Relaxed structures from a DFT study of these cases:
- (1-ethyl-1,4-cyclohexadiene)(ethylbenzene)ruthenium adsorbed on AlN(0001), with NH2 on three in four of the top Al atoms and NH3 on the rest
- the reaction Ru(PhEt)(Et-chd) → Ru(PhEt)* + Et-chd (Ru(PhEt)(Et-chd) = (1-ethyl-1,4-cyclohexadiene)(ethylbenzene)ruthenium) on AlN(0001), with NH2 on three in four of the top Al atoms and NH3 on the rest
- the reaction N-H* + Ru(PhEt)(Et-chd) → N-Ru(PhEt)(Et-chd·H)* (Ru(PhEt)(Et-chd) = (1-ethyl-1,4-cyclohexadiene)(ethylbenzene)ruthenium) on AlN(0001), with NH2 on three in four of the top Al atoms and NH3 on the rest
- the reaction N-H* + Ru(PhEt)(Et-chd) → N-Ru(Et-chd)(PhEt·H)* (Ru(PhEt)(Et-chd) = (1-ethyl-1,4-cyclohexadiene)(ethylbenzene)ruthenium) on AlN(0001), with NH2 on three in four of the top Al atoms and NH3 on the rest

They can include metastable forms and reference structures, such as a clean host or a free molecule. Learned potentials proposed many of the starting structures, and made any amorphous part.

A slab (Al48C16H58N60Ru), relaxed in r2SCAN+rVV10 with the first 57 atoms held:
183
Lattice="10.7517 0 0 -5.3759 9.3113 0 0 0 35" pbc="T T F"
H 1.787 0.009 6
H -0.886 1.552 6
H 1.786 3.095 6
H 7.163 3.113 6
H 4.49 4.656 6
H 1.787 6.216 6
H 7.163 6.199 6
H -0.885 7.759 6
H 1.787 9.303 6
N 7.169 0.002 7.022
N 4.48 1.552 7.023
N 9.854 1.552 7.022
N 1.793 3.106 7.022
N 7.169 3.103 7.022
N -0.896 4.656 7.023
N 4.478 4.656 7.022
N -3.583 6.209 7.023
N 1.793 6.206 7.022
N -0.897 7.76 7.023
N 4.48 7.759 7.023
N -3.583 9.31 7.023
Al 3.621 0.063 7.587
Al 0.896 1.552 7.617
Al 6.199 1.552 7.587
Al 3.62 3.04 7.587
Al -1.755 3.167 7.587
Al 0.823 4.656 7.587
Al 6.272 4.656 7.617
Al -1.755 6.144 7.587
Al 3.62 6.271 7.587
Al 0.896 7.76 7.617
Al 6.199 7.759 7.587
Al 3.621 9.248 7.587
N 3.584 0 9.482
N 8.96 0 9.482
N 0.896 1.552 9.482
N 6.272 1.552 9.482
N -1.792 3.104 9.482
N 3.584 3.104 9.482
N 0.896 4.656 9.482
N 6.272 4.656 9.482
N -1.792 6.208 9.482
N 3.584 6.208 9.482
N -4.48 7.759 9.482
N 0.896 7.759 9.482
Al 1.792 0 10.07
Al 7.168 0 10.07
Al -0.896 1.552 10.07
Al 4.48 1.552 10.07
Al 1.792 3.104 10.07
Al 7.168 3.104 10.07
Al -0.896 4.656 10.07
Al 4.48 4.656 10.07
Al -3.584 6.208 10.07
Al 1.792 6.208 10.07
Al -0.896 7.759 10.07
Al 4.48 7.759 10.07
N 1.791 0.008 11.945
N 7.164 6.203 11.945
N -0.888 7.758 11.946
N -0.892 1.549 11.951
N 4.481 1.554 11.958
N 1.787 3.103 11.952
N 7.17 3.107 11.951
N -0.893 4.654 11.958
N 4.483 4.652 11.95
N 1.793 6.213 11.951
N 4.478 7.76 11.957
N 1.788 9.31 11.952
Al -4.473 7.764 12.55
Al 8.953 0.005 12.567
Al 0.895 1.554 12.584
Al 6.278 1.555 12.568
Al 3.576 3.107 12.567
Al 8.961 3.097 12.568
Al 0.903 4.662 12.568
Al 6.271 4.653 12.579
Al -1.796 6.211 12.552
Al 3.584 6.199 12.564
Al 0.898 7.76 12.584
Al -1.792 9.304 12.554
N -1.801 6.211 14.426
N 3.597 6.195 14.448
N -4.47 7.768 14.424
N -1.79 9.297 14.429
N 8.947 -0.001 14.451
N 0.897 1.554 14.463
N 6.275 1.563 14.453
N -1.781 3.095 14.452
N 3.566 3.1 14.453
N 0.903 4.676 14.454
N 6.271 4.654 14.456
N 0.899 7.76 14.464
Al 4.474 1.544 14.971
Al -0.898 4.664 14.972
Al 4.489 7.76 14.96
Al 1.8 0.004 15.064
Al 7.155 0.007 15.094
Al 9.859 1.538 15.094
Al 1.77 3.112 15.087
Al 7.179 3.113 15.088
Al 4.488 4.635 15.08
Al 1.811 6.225 15.088
Al 7.161 6.211 15.051
Al -0.896 7.749 15.065
N 1.876 0.086 16.928
N 7.009 0.052 16.939
N 9.888 1.375 16.937
N 4.413 1.457 16.9
N 1.584 3.156 16.928
N 7.301 3.22 16.93
N 4.526 4.454 16.919
N -0.938 4.739 16.905
N 7.06 6.241 16.912
N 1.957 6.359 16.934
N -0.854 7.632 16.928
N 4.578 7.742 16.889
H 5.415 7.181 17.15
H 5.199 0.878 17.223
H 3.508 1.014 17.172
H -1.84 4.347 17.209
H 7.051 5.278 17.247
H -0.866 5.74 17.184
H 3.706 7.338 17.248
H -0.02 8.127 17.243
H 4.686 8.713 17.212
H 1.025 0.541 17.256
H 4.503 2.403 17.276
H -0.164 4.176 17.268
H -2.864 6.638 17.345
H 7.165 0.912 17.444
H 9.054 1.087 17.427
H 7.953 2.63 17.426
H 1.789 4.01 17.427
H 3.676 4.156 17.379
H 2.596 5.722 17.391
H -1.609 8.112 17.405
H -3.518 8.491 17.381
H -0.354 2.059 17.481
H 1.863 2.372 17.503
H 6.447 3.318 17.463
H 5.025 5.081 17.536
H 1.134 6.468 17.512
H 1.976 8.574 17.471
H 6.363 7.148 19.044
H 5.13 3.244 19.097
H 3.048 4.545 19.63
H -2.168 8.952 19.615
H 2.742 2.039 19.683
H -2.101 6.438 19.676
H 7.429 3.914 19.758
H 3.972 7.241 19.777
H 1.23 2.882 20.032
H -0.551 8.364 20.026
C 5.388 3.015 20.133
C 6.11 7.171 20.098
H 5.389 1.913 20.243
C 2.243 2.696 20.4
C -1.587 8.417 20.371
C 6.679 3.704 20.515
C 4.771 7.214 20.511
C 3.023 4 20.583
C -2.161 7.017 20.604
C 4.43 3.752 21.053
C -3.592 7.068 21.062
H 2.168 2.152 21.344
H 2.505 4.649 21.298
H -1.561 6.485 21.347
H -1.614 9.01 21.288
Ru 5.756 5.404 21.469
C 7.015 3.707 21.89
C 4.458 7.133 21.894
H 8.03 3.917 22.21
H 3.424 7.103 22.211
C 4.778 3.743 22.43
C -3.914 7.142 22.447
H 6.006 1.918 22.718
C 6.047 3.017 22.829
C 5.499 7.155 22.867
H 4.027 3.982 23.178
H -3.115 7.112 23.179
H 6.3 3.235 23.867
H 5.256 7.152 23.922

A slab (Al48C16H58N60Ru), relaxed in r2SCAN+rVV10 with the first 57 atoms held:
183
Lattice="10.7517 0 0 -5.3759 9.3113 0 0 0 35" pbc="T T F"
H 1.787 0.009 6
H -0.886 1.552 6
H 1.786 3.095 6
H 7.163 3.113 6
H 4.49 4.656 6
H 1.787 6.216 6
H 7.163 6.199 6
H -0.885 7.759 6
H 1.787 9.303 6
N 7.169 0.002 7.022
N 4.48 1.552 7.023
N 9.854 1.552 7.022
N 1.793 3.106 7.022
N 7.169 3.103 7.022
N -0.896 4.656 7.023
N 4.478 4.656 7.022
N -3.583 6.209 7.023
N 1.793 6.206 7.022
N -0.897 7.76 7.023
N 4.48 7.759 7.023
N -3.583 9.31 7.023
Al 3.621 0.063 7.587
Al 0.896 1.552 7.617
Al 6.199 1.552 7.587
Al 3.62 3.04 7.587
Al -1.755 3.167 7.587
Al 0.823 4.656 7.587
Al 6.272 4.656 7.617
Al -1.755 6.144 7.587
Al 3.62 6.271 7.587
Al 0.896 7.76 7.617
Al 6.199 7.759 7.587
Al 3.621 9.248 7.587
N 3.584 0 9.482
N 8.96 0 9.482
N 0.896 1.552 9.482
N 6.272 1.552 9.482
N -1.792 3.104 9.482
N 3.584 3.104 9.482
N 0.896 4.656 9.482
N 6.272 4.656 9.482
N -1.792 6.208 9.482
N 3.584 6.208 9.482
N -4.48 7.759 9.482
N 0.896 7.759 9.482
Al 1.792 0 10.07
Al 7.168 0 10.07
Al -0.896 1.552 10.07
Al 4.48 1.552 10.07
Al 1.792 3.104 10.07
Al 7.168 3.104 10.07
Al -0.896 4.656 10.07
Al 4.48 4.656 10.07
Al -3.584 6.208 10.07
Al 1.792 6.208 10.07
Al -0.896 7.759 10.07
Al 4.48 7.759 10.07
N 1.79 0.006 11.948
N -0.889 1.552 11.947
N 7.165 3.11 11.947
N 7.163 6.204 11.948
N -0.89 7.758 11.947
N 1.789 9.306 11.947
N 4.478 1.553 11.957
N 1.79 3.103 11.954
N -0.894 4.657 11.958
N 4.482 4.655 11.954
N 1.793 6.21 11.954
N 4.48 7.757 11.957
Al 8.958 0.005 12.555
Al 0.898 1.553 12.584
Al 6.277 1.552 12.554
Al 3.579 3.108 12.571
Al 8.957 3.099 12.556
Al 0.902 4.658 12.57
Al 6.27 4.657 12.584
Al -1.798 6.213 12.558
Al 3.584 6.203 12.573
Al -4.474 7.762 12.56
Al 0.896 7.757 12.583
Al -1.794 9.304 12.558
N 8.959 0.007 14.43
N 6.278 1.551 14.429
N 8.956 3.098 14.432
N -1.803 6.212 14.436
N -4.472 7.768 14.438
N -1.791 9.299 14.436
N 0.9 1.555 14.465
N 3.577 3.102 14.46
N 0.898 4.664 14.459
N 6.268 4.657 14.464
N 3.591 6.205 14.463
N 0.896 7.755 14.463
Al 4.486 1.542 14.97
Al -0.906 4.656 14.968
Al 4.485 7.772 14.979
Al 1.799 0.007 15.075
Al 7.17 0.003 15.064
Al 9.855 1.551 15.071
Al 1.781 3.107 15.095
Al 7.169 3.1 15.068
Al 4.483 4.645 15.095
Al 1.8 6.217 15.093
Al 7.158 6.212 15.071
Al -0.894 7.75 15.074
N 1.879 0.08 16.936
N 4.516 1.448 16.898
N 9.884 1.496 16.934
N 1.648 3.148 16.942
N 7.193 3.163 16.929
N 4.514 4.513 16.944
N -1.001 4.677 16.903
N 7.049 6.241 16.933
N 1.905 6.305 16.94
N -0.867 7.631 16.934
N 4.538 7.852 16.917
N 1.726 9.303 16.918
H 5.361 0.912 17.172
H 3.656 0.969 17.219
H -0.08 2.072 17.238
H 6.302 3.574 17.216
H -1.895 4.222 17.166
H -0.976 5.668 17.207
H 5.381 7.341 17.233
H 1.823 8.331 17.218
H 4.578 8.853 17.191
H 1.088 0.577 17.333
H 4.576 2.384 17.299
H -0.222 4.148 17.299
H 7.02 5.301 17.313
H 3.689 7.432 17.301
H -0.04 8.068 17.327
H 7.848 0.469 17.409
H 9.083 1.927 17.378
H 7.201 2.27 17.409
H 1.774 4.038 17.402
H 3.688 4.164 17.41
H 2.616 5.748 17.392
H -2.898 6.654 17.392
H -1.626 8.114 17.402
H -3.537 8.485 17.387
H 2.025 2.416 17.529
H 4.954 5.213 17.526
H 1.085 6.343 17.531
H 5.848 0.227 19.12
H 8.603 3.358 19.111
H 5.397 2.678 19.357
H 6.912 5.092 19.613
H -1.565 6.185 19.664
H 9.672 1.253 19.923
H -2.848 7.354 19.988
H 4.356 0.064 20.072
C 5.367 0.516 20.056
C 5.393 2.022 20.223
C 8.679 3.158 20.174
C -2.35 6.46 20.373
C 9.25 1.96 20.629
C 7.405 5.314 20.566
C 8.061 4.064 21.08
H 1.557 8.605 21.134
C 6.255 0.139 21.22
H 6.621 5.622 21.263
H -1.866 6.725 21.316
Ru 7.152 2.085 21.46
C 5.046 2.529 21.499
H 4.769 3.571 21.622
C 9.249 1.679 22.027
H 9.654 0.742 22.388
H 3.726 0.979 22.373
C 5.919 0.643 22.504
C 8.16 3.817 22.485
C 4.676 1.515 22.558
C 8.768 2.641 22.952
H 7.742 4.533 23.183
H 0.004 7.396 23.447
H 4.599 1.992 23.539
H 2.026 8.87 23.591
C 1.028 9.287 23.759
H 8.802 2.43 24.014
C 0.075 8.176 24.21
H -0.93 8.568 24.379
H 6.5 0.719 24.559
H 0.414 7.714 25.139

A slab (Al48C16H58N60Ru), relaxed in r2SCAN+rVV10 with the first 57 atoms held:
183
Lattice="10.7517 0 0 -5.3759 9.3113 0 0 0 35" pbc="T T F"
H 1.787 0.009 6
H -0.886 1.552 6
H 1.786 3.095 6
H 7.163 3.113 6
H 4.49 4.656 6
H 1.787 6.216 6
H 7.163 6.199 6
H -0.885 7.759 6
H 1.787 9.303 6
N 7.169 0.002 7.022
N 4.48 1.552 7.023
N 9.854 1.552 7.022
N 1.793 3.106 7.022
N 7.169 3.103 7.022
N -0.896 4.656 7.023
N 4.478 4.656 7.022
N -3.583 6.209 7.023
N 1.793 6.206 7.022
N -0.897 7.76 7.023
N 4.48 7.759 7.023
N -3.583 9.31 7.023
Al 3.621 0.063 7.587
Al 0.896 1.552 7.617
Al 6.199 1.552 7.587
Al 3.62 3.04 7.587
Al -1.755 3.167 7.587
Al 0.823 4.656 7.587
Al 6.272 4.656 7.617
Al -1.755 6.144 7.587
Al 3.62 6.271 7.587
Al 0.896 7.76 7.617
Al 6.199 7.759 7.587
Al 3.621 9.248 7.587
N 3.584 0 9.482
N 8.96 0 9.482
N 0.896 1.552 9.482
N 6.272 1.552 9.482
N -1.792 3.104 9.482
N 3.584 3.104 9.482
N 0.896 4.656 9.482
N 6.272 4.656 9.482
N -1.792 6.208 9.482
N 3.584 6.208 9.482
N -4.48 7.759 9.482
N 0.896 7.759 9.482
Al 1.792 0 10.07
Al 7.168 0 10.07
Al -0.896 1.552 10.07
Al 4.48 1.552 10.07
Al 1.792 3.104 10.07
Al 7.168 3.104 10.07
Al -0.896 4.656 10.07
Al 4.48 4.656 10.07
Al -3.584 6.208 10.07
Al 1.792 6.208 10.07
Al -0.896 7.759 10.07
Al 4.48 7.759 10.07
N 1.791 0.006 11.946
N 7.162 6.203 11.945
N -0.889 7.758 11.946
N -0.892 1.548 11.951
N 4.481 1.554 11.958
N 1.788 3.103 11.95
N 7.168 3.108 11.952
N -0.894 4.655 11.958
N 4.483 4.652 11.951
N 1.794 6.213 11.951
N 4.478 7.758 11.958
N 1.787 9.31 11.952
Al 8.953 0.002 12.566
Al 0.896 1.553 12.582
Al 6.277 1.555 12.568
Al 3.577 3.107 12.566
Al 8.96 3.096 12.563
Al 0.905 4.661 12.565
Al 6.27 4.655 12.582
Al -1.799 6.213 12.552
Al 3.586 6.199 12.568
Al -4.474 7.763 12.554
Al 0.898 7.759 12.584
Al -1.793 9.305 12.554
N -1.783 3.095 14.446
N 0.905 4.675 14.449
N -1.806 6.214 14.426
N -4.472 7.768 14.429
N -1.79 9.299 14.429
N 3.57 9.307 14.45
N 0.898 1.554 14.459
N 6.274 1.564 14.453
N 3.567 3.1 14.45
N 6.271 4.655 14.462
N 3.598 6.192 14.455
N 0.897 7.758 14.465
Al 4.473 1.545 14.971
Al -0.898 4.665 14.957
Al 4.488 7.758 14.972
Al 1.8 0.005 15.065
Al 7.154 0.005 15.092
Al 9.859 1.537 15.083
Al 1.77 3.112 15.086
Al 7.181 3.113 15.084
Al 4.487 4.631 15.088
Al 1.81 6.223 15.088
Al 7.158 6.215 15.065
Al -0.898 7.75 15.064
N 7.001 0.049 16.938
N 1.873 0.09 16.928
N 9.891 1.379 16.922
N 4.417 1.467 16.904
N 1.599 3.152 16.92
N 7.294 3.225 16.931
N 4.525 4.431 16.933
N -0.959 4.764 16.877
N 7.036 6.233 16.93
N 1.94 6.362 16.934
N -0.864 7.643 16.929
N 4.572 7.747 16.904
H 1.022 0.554 17.243
H 5.209 0.887 17.212
H 3.515 1.022 17.179
H -1.864 4.374 17.175
H 7.049 5.262 17.241
H -0.895 5.768 17.151
H 5.409 7.19 17.18
H -0.036 8.145 17.248
H 4.677 8.721 17.215
H 4.505 2.419 17.271
H -0.202 4.213 17.284
H 3.701 7.346 17.267
H 7.187 0.903 17.442
H 9.062 1.108 17.43
H -0.338 2.068 17.447
H 7.932 2.618 17.423
H 6.422 3.309 17.439
H 1.712 4.006 17.446
H 3.649 4.176 17.371
H 2.551 5.716 17.415
H -2.919 6.649 17.397
H -1.629 8.123 17.389
H -3.535 8.501 17.393
H 1.857 2.371 17.507
H 5.007 5.099 17.521
H 1.104 6.488 17.49
H 1.967 8.563 17.46
H -1.223 3.274 19.085
H 6.05 1.894 19.528
H 0.212 5.321 19.502
H 1.078 1.566 19.568
H 6.955 4.168 19.687
C -0.382 3.23 19.768
H 2.496 3.612 20.017
C 0.416 4.383 20.01
H -0.549 1.104 20.085
H 7.733 1.789 20.076
C 0.205 1.893 20.162
C 6.732 2.133 20.346
C 6.733 3.632 20.615
H -2.657 5.964 20.637
C 1.763 4.137 20.658
H 5.726 3.951 20.913
H 2.214 5.08 20.972
H 6.405 1.559 21.215
H -4.067 8.874 21.377
C -2.435 5.377 21.522
C 0.5 2.192 21.621
Ru -0.782 3.945 21.726
C 7.704 4.101 21.666
C 1.295 3.342 21.861
H -1.152 6.907 22.398
C -3.955 9.298 22.378
H 2.433 0.392 22.454
C -1.56 5.911 22.515
H 10.128 0.644 22.575
C 0.381 1.081 22.627
C 8.079 3.307 22.771
H 1.786 3.467 22.822
H 7.674 2.311 22.893
H -4.052 8.483 23.097
H 0.5 1.485 23.637
C -1.231 5.126 23.63
C -1.736 3.805 23.723
H -0.54 5.495 24.377
H -1.429 3.171 24.546

A slab (Al48C16H58N60Ru), relaxed in r2SCAN+rVV10 with the first 57 atoms held:
183
Lattice="10.7517 0 0 -5.3759 9.3113 0 0 0 35" pbc="T T F"
H 1.787 0.009 6
H -0.886 1.552 6
H 1.786 3.095 6
H 7.163 3.113 6
H 4.49 4.656 6
H 1.787 6.216 6
H 7.163 6.199 6
H -0.885 7.759 6
H 1.787 9.303 6
N 7.169 0.002 7.022
N 4.48 1.552 7.023
N 9.854 1.552 7.022
N 1.793 3.106 7.022
N 7.169 3.103 7.022
N -0.896 4.656 7.023
N 4.478 4.656 7.022
N -3.583 6.209 7.023
N 1.793 6.206 7.022
N -0.897 7.76 7.023
N 4.48 7.759 7.023
N -3.583 9.31 7.023
Al 3.621 0.063 7.587
Al 0.896 1.552 7.617
Al 6.199 1.552 7.587
Al 3.62 3.04 7.587
Al -1.755 3.167 7.587
Al 0.823 4.656 7.587
Al 6.272 4.656 7.617
Al -1.755 6.144 7.587
Al 3.62 6.271 7.587
Al 0.896 7.76 7.617
Al 6.199 7.759 7.587
Al 3.621 9.248 7.587
N 3.584 0 9.482
N 8.96 0 9.482
N 0.896 1.552 9.482
N 6.272 1.552 9.482
N -1.792 3.104 9.482
N 3.584 3.104 9.482
N 0.896 4.656 9.482
N 6.272 4.656 9.482
N -1.792 6.208 9.482
N 3.584 6.208 9.482
N -4.48 7.759 9.482
N 0.896 7.759 9.482
Al 1.792 0 10.07
Al 7.168 0 10.07
Al -0.896 1.552 10.07
Al 4.48 1.552 10.07
Al 1.792 3.104 10.07
Al 7.168 3.104 10.07
Al -0.896 4.656 10.07
Al 4.48 4.656 10.07
Al -3.584 6.208 10.07
Al 1.792 6.208 10.07
Al -0.896 7.759 10.07
Al 4.48 7.759 10.07
N 1.791 0.006 11.949
N -0.889 1.551 11.947
N 7.165 3.11 11.947
N 7.164 6.205 11.947
N -0.891 7.758 11.948
N 1.79 9.304 11.946
N 4.477 1.553 11.956
N 1.789 3.103 11.955
N -0.894 4.658 11.957
N 4.481 4.654 11.953
N 1.792 6.21 11.954
N 4.481 7.758 11.957
Al 8.957 0.005 12.556
Al 0.898 1.553 12.585
Al 6.277 1.55 12.551
Al 3.579 3.107 12.57
Al 8.959 3.099 12.554
Al 0.901 4.658 12.572
Al 6.27 4.658 12.579
Al -1.797 6.212 12.56
Al 3.583 6.203 12.57
Al -4.473 7.763 12.561
Al 0.896 7.757 12.584
Al -1.793 9.304 12.561
N 8.957 0.006 14.434
N 6.279 1.548 14.424
N 8.959 3.097 14.427
N -1.803 6.21 14.44
N -4.471 7.769 14.441
N -1.789 9.3 14.441
N 0.899 1.555 14.467
N 3.577 3.1 14.46
N 0.896 4.664 14.462
N 6.268 4.66 14.457
N 3.59 6.205 14.459
N 0.896 7.755 14.466
Al 4.49 1.542 14.974
Al -0.909 4.653 14.977
Al 4.485 7.771 14.977
Al 1.801 0.009 15.078
Al 7.168 0.004 15.071
Al 9.852 1.551 15.073
Al 1.781 3.108 15.094
Al 7.169 3.1 15.055
Al 4.484 4.646 15.085
Al 1.8 6.217 15.092
Al 7.156 6.21 15.075
Al -0.894 7.748 15.077
N 1.884 0.088 16.941
N -0.858 1.494 16.934
N 4.547 1.463 16.909
N 1.652 3.144 16.945
N 7.203 3.179 16.898
N 4.512 4.52 16.928
N -1.007 4.662 16.913
N 7.051 6.25 16.939
N 1.904 6.308 16.941
N -0.872 7.641 16.941
N 4.538 7.845 16.915
N 1.716 9.307 16.93
H 5.392 0.92 17.182
H 3.682 1.002 17.238
H -0.066 2.067 17.229
H 6.326 3.588 17.219
H -1.902 4.197 17.179
H -0.987 5.647 17.229
H 5.383 7.333 17.227
H 1.83 8.338 17.232
H 4.578 8.846 17.192
H 1.082 0.574 17.331
H 4.626 2.412 17.281
H -0.222 4.136 17.3
H 7.036 5.313 17.331
H 3.689 7.421 17.294
H -0.044 8.086 17.325
H 7.832 0.49 17.411
H 9.105 1.919 17.407
H 7.265 2.317 17.423
H 1.792 4.026 17.418
H 3.687 4.18 17.4
H 2.609 5.742 17.391
H -2.888 6.669 17.377
H -1.632 8.148 17.381
H -3.535 8.489 17.386
H 2.025 2.395 17.513
H 4.985 5.193 17.516
H 1.079 6.344 17.524
H 3.68 2.902 19.277
H 3.663 5.378 19.683
H -1.225 3.013 19.975
C 8.446 3.075 20.021
C 7.799 4.341 20.03
C 6.377 4.438 20.026
H -2.36 5.247 19.99
H 5.918 5.418 19.981
C 7.672 1.912 20.138
C 5.587 3.279 20.148
H 8.145 0.937 20.178
C 4.081 3.307 20.216
C 6.258 2.022 20.263
H 5.666 1.125 20.413
C 3.462 4.668 20.489
H 2.378 4.582 20.588
H 3.77 2.599 20.99
H 3.855 5.094 21.415
Ru 7.102 3.303 21.834
H -2.565 6.401 22.342
H 6.446 6.573 22.532
C -3.392 6.251 23.044
H -1.384 4.353 23.134
H 4.932 2.494 23.43
C 8.4 3.955 23.428
C 7.257 4.793 23.395
H 6.971 1.019 23.474
C 7.065 2.091 23.61
C 5.918 2.922 23.585
H 9.178 2.038 24.031
H 5.183 4.915 23.956
H -3.099 8.175 24.026
C 8.316 2.675 24.234
C 6.058 4.303 24.189
C -3.176 7.118 24.287
H -2.26 6.828 24.806
H -4.005 7.007 24.99
H 8.26 2.822 25.327
H 6.191 4.319 25.284

A slab (Al48C16H58N60Ru), relaxed in r2SCAN+rVV10 with the first 57 atoms held:
183
Lattice="10.7517 0 0 -5.3759 9.3113 0 0 0 35" pbc="T T F"
H 1.787 0.009 6
H -0.886 1.552 6
H 1.786 3.095 6
H 7.163 3.113 6
H 4.49 4.656 6
H 1.787 6.216 6
H 7.163 6.199 6
H -0.885 7.759 6
H 1.787 9.303 6
N 7.169 0.002 7.022
N 4.48 1.552 7.023
N 9.854 1.552 7.022
N 1.793 3.106 7.022
N 7.169 3.103 7.022
N -0.896 4.656 7.023
N 4.478 4.656 7.022
N -3.583 6.209 7.023
N 1.793 6.206 7.022
N -0.897 7.76 7.023
N 4.48 7.759 7.023
N -3.583 9.31 7.023
Al 3.621 0.063 7.587
Al 0.896 1.552 7.617
Al 6.199 1.552 7.587
Al 3.62 3.04 7.587
Al -1.755 3.167 7.587
Al 0.823 4.656 7.587
Al 6.272 4.656 7.617
Al -1.755 6.144 7.587
Al 3.62 6.271 7.587
Al 0.896 7.76 7.617
Al 6.199 7.759 7.587
Al 3.621 9.248 7.587
N 3.584 0 9.482
N 8.96 0 9.482
N 0.896 1.552 9.482
N 6.272 1.552 9.482
N -1.792 3.104 9.482
N 3.584 3.104 9.482
N 0.896 4.656 9.482
N 6.272 4.656 9.482
N -1.792 6.208 9.482
N 3.584 6.208 9.482
N -4.48 7.759 9.482
N 0.896 7.759 9.482
Al 1.792 0 10.07
Al 7.168 0 10.07
Al -0.896 1.552 10.07
Al 4.48 1.552 10.07
Al 1.792 3.104 10.07
Al 7.168 3.104 10.07
Al -0.896 4.656 10.07
Al 4.48 4.656 10.07
Al -3.584 6.208 10.07
Al 1.792 6.208 10.07
Al -0.896 7.759 10.07
Al 4.48 7.759 10.07
N 1.791 0.008 11.945
N 7.162 6.202 11.945
N -0.889 7.756 11.945
N -0.893 1.549 11.951
N 4.481 1.555 11.957
N 1.787 3.104 11.951
N 7.169 3.108 11.952
N -0.894 4.654 11.958
N 4.483 4.652 11.952
N 1.795 6.212 11.952
N 4.477 7.759 11.958
N 1.788 9.31 11.952
Al -1.791 9.304 12.549
Al 8.954 0.003 12.568
Al 0.895 1.555 12.581
Al 6.278 1.556 12.567
Al 3.575 3.107 12.568
Al 8.96 3.097 12.567
Al 0.903 4.662 12.569
Al 6.27 4.654 12.582
Al -1.798 6.211 12.552
Al 3.586 6.199 12.568
Al -4.474 7.762 12.551
Al 0.898 7.759 12.582
N -1.806 6.21 14.426
N -4.47 7.768 14.424
N -1.786 9.297 14.422
N 0.894 1.556 14.459
N 6.275 1.564 14.453
N -1.783 3.095 14.452
N 3.563 3.099 14.453
N 0.903 4.676 14.455
N 6.27 4.653 14.461
N 3.6 6.194 14.455
N 0.898 7.759 14.461
N 3.572 9.308 14.453
Al 4.473 1.544 14.969
Al -0.9 4.664 14.97
Al 4.492 7.76 14.972
Al 1.803 0.005 15.052
Al 7.154 0.004 15.089
Al 9.859 1.539 15.091
Al 1.768 3.11 15.09
Al 7.179 3.113 15.089
Al 4.486 4.631 15.088
Al 1.811 6.226 15.087
Al 7.158 6.214 15.062
Al -0.899 7.748 15.057
N 1.89 0.135 16.895
N 7.004 0.056 16.937
N 9.89 1.39 16.936
N 4.421 1.47 16.899
N 1.579 3.175 16.934
N 7.3 3.22 16.934
N 4.535 4.439 16.932
N -0.938 4.75 16.901
N 7.018 6.22 16.919
N 1.962 6.369 16.93
N -0.832 7.625 16.915
N 4.595 7.759 16.903
H 1.045 0.586 17.237
H 5.204 0.884 17.211
H 3.507 1.034 17.164
H -1.837 4.362 17.213
H 7.086 5.255 17.239
H -0.865 5.758 17.164
H 5.429 7.187 17.166
H -0.008 8.144 17.217
H 4.72 8.732 17.212
H 4.519 2.42 17.267
H -0.162 4.191 17.267
H 3.724 7.373 17.276
H 7.188 0.926 17.415
H 9.063 1.102 17.437
H 7.966 2.639 17.422
H 1.786 4.05 17.396
H 3.679 4.189 17.407
H 2.615 5.755 17.397
H -3.007 6.707 17.428
H -1.593 8.054 17.428
H -3.424 8.602 17.447
H -0.34 2.073 17.47
H 1.894 2.41 17.517
H 6.445 3.31 17.467
H 5.056 5.095 17.498
H 1.141 6.484 17.51
H 1.998 8.586 17.464
H 0.095 9.157 19.256
H -0.152 6.704 19.547
H -2.363 6.846 19.923
H 5.938 7.264 19.865
C -2.736 7.858 20.012
C -4.131 8.101 19.952
C 0.734 0.096 20.088
H 10.414 0.255 20.105
C -1.831 8.956 20.135
C 3.016 0.954 20.233
C 1.62 1.197 20.25
C -0.335 8.767 20.188
H 1.236 2.205 20.34
H 3.703 1.782 20.372
C 0.142 7.337 20.388
H 1.231 7.309 20.456
H 5.433 0.093 20.987
H -0.268 6.904 21.303
Ru -3.304 9.005 21.837
H 6.053 5.95 22.388
H 4.755 7.136 22.35
C 5.542 6.714 22.985
H 10.447 0.112 23.284
H -1.007 8.265 23.278
C -4.24 7.797 23.364
H 3.612 1.343 23.52
C -2.045 8.493 23.502
C -4.654 9.148 23.51
C 2.907 0.527 23.639
H -2.623 6.433 23.757
H 4.215 5.269 23.937
C -2.95 7.426 24.076
H 1.267 1.792 24.228
C 4.916 6.058 24.218
C 1.588 0.756 24.345
H 4.378 6.795 24.816
H 5.683 5.611 24.854
H -3.016 7.416 25.178
H 1.598 0.529 25.425
